Computed properties of MgHg4Se4Te (I-4m2)

MgHg4Se4Te was built from CdHg4Se4Te (I-4m2; itself a constructed crystal) by replacing Cd by Mg.

r2SCAN: meta-GGA DFT (our DFT code), gave the structure
HSE06: hybrid DFT (VASP), at the r2SCAN geometry
PBEsol: plane-wave DFT (our DFT code), relaxed for itself
MACE-MPA-0: machine-learned potential, relaxed for itself

Computing times, on virtual CPUs of a shared AMD EPYC server
Method | k-points | One run
r2SCAN (our DFT code) | 7×7×7 | 4 min on 1 CPU
PBEsol (our DFT code) | 7×7×7 | 2.4 min on 1 CPU
r2SCAN+SOC (our DFT code) | 7×7×7 | 2.5 min on 4 CPUs
HSE06 (VASP) | 4×4×4 | not given
HISS (our DFT code) | 7×7×7 | 3.7 min on 16 CPUs
MACE-MPA-0 | n/a | under 1 s on 1 CPU
One run is the wall time to compute the 10-atom cell from scratch, at fixed geometry with those k-points, plus any analysis of its bands, orbitals and charges, which differs between methods.

Spin-orbit coupling is left out of the properties listed below, though the crystal holds Hg and Te.

Property | r2SCAN | HSE06 | PBEsol | MACE-MPA-0
Band gap (eV) | 0.00 | 0.23 | 0.00 | n/a
Formation energy (eV/atom) | −0.472 | n/a | −0.385 | −0.403
Volume per atom (Å³) | 29.98 | n/a | 29.34 | 31.39
Bulk modulus (GPa) | n/a | n/a | n/a | 38
Highest TO phonon at Γ (cm⁻¹) | 276 | n/a | 272 | 248

It has no band gap in r2SCAN. The hybrid HISS in our DFT code disagrees on the band gap, giving 0.56 eV.

At 0 K, r2SCAN finds no imaginary vibration at the zone centre.

The crystal is tetragonal, I-4m2 (No. 119), with a = 4.415 Å, c = 30.762 Å. Its sites are Se 4f (0, 1/2, 0.0440), 4f (1/2, 0, 0.1435); Mg 2a (0, 0, 0); Te 2c (0, 1/2, 1/4); Hg 4e (0, 0, 0.1934), 4e (0, 0, 0.4062). Mg has 4 Se at 2.59 Å.